Relaxed structures: Pm-3m LaZn(110) on P213 RuSi(110)

3 cells of LaZn(110) on 2 of RuSi(110), with [1-11] along [1-10]; the film is strained by +2.7% and +2.7% in the plane and −2.4% along its normal. The learned potential PET-MAD placed the film on the substrate, for up to three pairs of terminations. DFT then relaxed up to 6 Å on each side of the interface, with the rest of the substrate held and the rest of the film rigid, and the same atoms of each slab alone.

The interface (15 La, 56 Ru, 56 Si and 15 Zn atoms), relaxed in r2SCAN+rVV10:
142
Lattice="0 6.6485 0 -9.4023 0 0 0 0 48" pbc="T T F"
Si -6.559 3.233 6.845
Si -1.858 3.233 6.845
Ru -8.878 2.634 7.367
Ru -4.176 2.634 7.367
Si -7.508 0.644 7.516
Si -2.806 0.644 7.516
Ru -5.184 0.105 8.114
Ru -0.482 0.105 8.114
Ru -7.497 4.997 8.239
Ru -2.796 4.997 8.239
Si -5.087 4.452 8.781
Si -0.386 4.452 8.781
Ru -6.482 2.418 9.055
Ru -1.78 2.418 9.055
Si -8.963 1.733 9.582
Si -4.262 1.733 9.582
Si -6.613 6.608 10.031
Si -1.912 6.608 10.031
Si -7.447 3.952 10.623
Si -2.746 3.952 10.623
Ru -8.857 5.855 10.626
Ru -4.156 5.855 10.626
Ru -5.256 3.335 11.438
Ru -0.555 3.335 11.438
Ru -7.604 1.663 11.513
Ru -2.903 1.663 11.513
Si -5.114 1.078 12.285
Si -0.413 1.078 12.285
Ru -6.487 5.785 12.285
Ru -1.786 5.785 12.285
Si -8.99 4.986 12.869
Si -4.288 4.986 12.869
Si -6.639 3.324 13.364
Si -1.938 3.324 13.364
Si -7.465 0.584 13.947
Si -2.763 0.584 13.947
Ru -8.838 2.525 13.947
Ru -4.136 2.525 13.947
Ru -5.266 0 14.746
Ru -0.565 0 14.746
Ru -7.616 4.986 14.811
Ru -2.915 4.986 14.811
Ru -6.487 2.461 15.61
Ru -1.786 2.461 15.61
Si -5.114 4.403 15.61
Si -0.413 4.403 15.61
Si -8.99 1.662 16.193
Si -4.288 1.662 16.193
Si -6.639 0 16.688
Si -1.938 0 16.688
Si -7.465 3.908 17.272
Si -2.763 3.908 17.272
Ru -8.838 5.85 17.272
Ru -4.136 5.85 17.272
Ru -7.616 1.662 18.135
Ru -2.915 1.662 18.135
Ru -5.266 3.324 18.07
Ru -0.565 3.324 18.07
Si -5.114 1.078 18.934
Si -0.413 1.078 18.934
Ru -6.487 5.785 18.934
Ru -1.786 5.785 18.934
Si -8.99 4.986 19.517
Si -4.288 4.986 19.517
Si -6.639 3.324 20.012
Si -1.938 3.324 20.012
Si -7.465 0.584 20.596
Si -2.763 0.584 20.596
Ru -8.838 2.525 20.596
Ru -4.136 2.525 20.596
Ru -5.266 0 21.395
Ru -0.565 0 21.395
Ru -7.616 4.986 21.459
Ru -2.915 4.986 21.459
Ru -6.487 2.461 22.258
Ru -1.786 2.461 22.258
Si -5.114 4.403 22.258
Si -0.413 4.403 22.258
Si -8.99 1.662 22.842
Si -4.288 1.662 22.842
Si -6.639 0 23.336
Si -1.938 0 23.336
Si -7.465 3.908 23.92
Si -2.763 3.908 23.92
Ru -8.838 5.85 23.92
Ru -4.136 5.85 23.92
Ru -5.264 3.324 24.707
Ru -0.548 3.322 24.694
Ru -7.604 1.654 24.766
Ru -2.908 1.656 24.773
Ru -1.799 5.771 25.537
Si -0.4 1.039 25.56
Si -5.114 1.058 25.591
Ru -6.502 5.779 25.593
Si -8.973 5.011 26.201
Si -4.297 5.014 26.157
Si -1.894 3.236 26.622
Si -6.621 3.341 26.654
Ru -8.821 2.513 27.181
Ru -4.132 2.526 27.205
Si -2.78 0.529 27.333
Si -7.419 0.534 27.364
Ru -5.167 0.029 28.045
Ru -2.896 4.867 28.019
Ru -0.57 6.588 27.975
Ru -7.589 4.923 28.176
Si -0.482 4.356 28.746
Si -5.153 4.428 28.809
Ru -6.5 2.405 28.885
Ru -1.753 2.382 28.925
Si -8.887 1.499 29.303
Si -4.171 1.794 29.459
Zn -9.094 6.012 30.501
La -2.754 5.825 30.605
La -6.298 0.174 30.86
Zn -5.747 3.624 31.127
Zn -2.598 2.495 31.306
La -8.893 3.214 31.472
Zn -1.833 3.902 33.441
Zn -4.228 5.726 33.547
La -1.205 0.457 33.611
La -4.537 2.424 33.696
La -7.488 5.031 33.667
Zn -7.547 1.591 33.781
La -5.875 0.581 36.225
Zn -2.741 1.689 36.225
La -9.009 2.797 36.225
Zn -5.875 3.905 36.225
La -2.741 5.013 36.225
Zn -9.009 6.121 36.225
La -1.164 0.583 38.736
La -4.298 2.799 38.736
La -7.433 5.015 38.736
Zn -7.435 1.695 38.846
Zn -1.167 3.911 38.846
Zn -4.301 6.127 38.846
Zn -2.736 1.689 41.242
Zn -5.871 3.905 41.242
Zn -9.005 6.121 41.242
La -5.875 0.584 41.29
La -9.009 2.8 41.29
La -2.741 5.017 41.29

The strained slab of Pm-3m LaZn(110) alone (15 La and 15 Zn atoms), relaxed in r2SCAN+rVV10:
30
Lattice="0 6.6485 0 -9.4023 0 0 0 0 24" pbc="T T F"
La -5.886 0.614 6.889
La -9.02 2.83 6.889
La -2.751 5.046 6.889
Zn -2.751 1.722 6.981
Zn -5.885 3.938 6.981
Zn -9.019 6.154 6.981
Zn -7.45 1.725 9.335
Zn -1.181 3.941 9.335
Zn -4.316 6.157 9.335
La -1.182 0.614 9.454
La -4.316 2.83 9.454
La -7.45 5.046 9.454
La -5.888 0.611 11.997
Zn -2.754 1.719 11.997
La -9.022 2.827 11.997
Zn -5.888 3.935 11.997
La -2.754 5.043 11.997
Zn -9.022 6.151 11.997
La -1.177 0.613 14.508
La -4.311 2.829 14.508
La -7.446 5.045 14.508
Zn -7.448 1.725 14.619
Zn -1.18 3.941 14.619
Zn -4.314 6.157 14.619
Zn -2.75 1.719 17.015
Zn -5.884 3.935 17.015
Zn -9.018 6.151 17.015
La -5.888 0.614 17.063
La -9.022 2.83 17.063
La -2.754 5.047 17.063
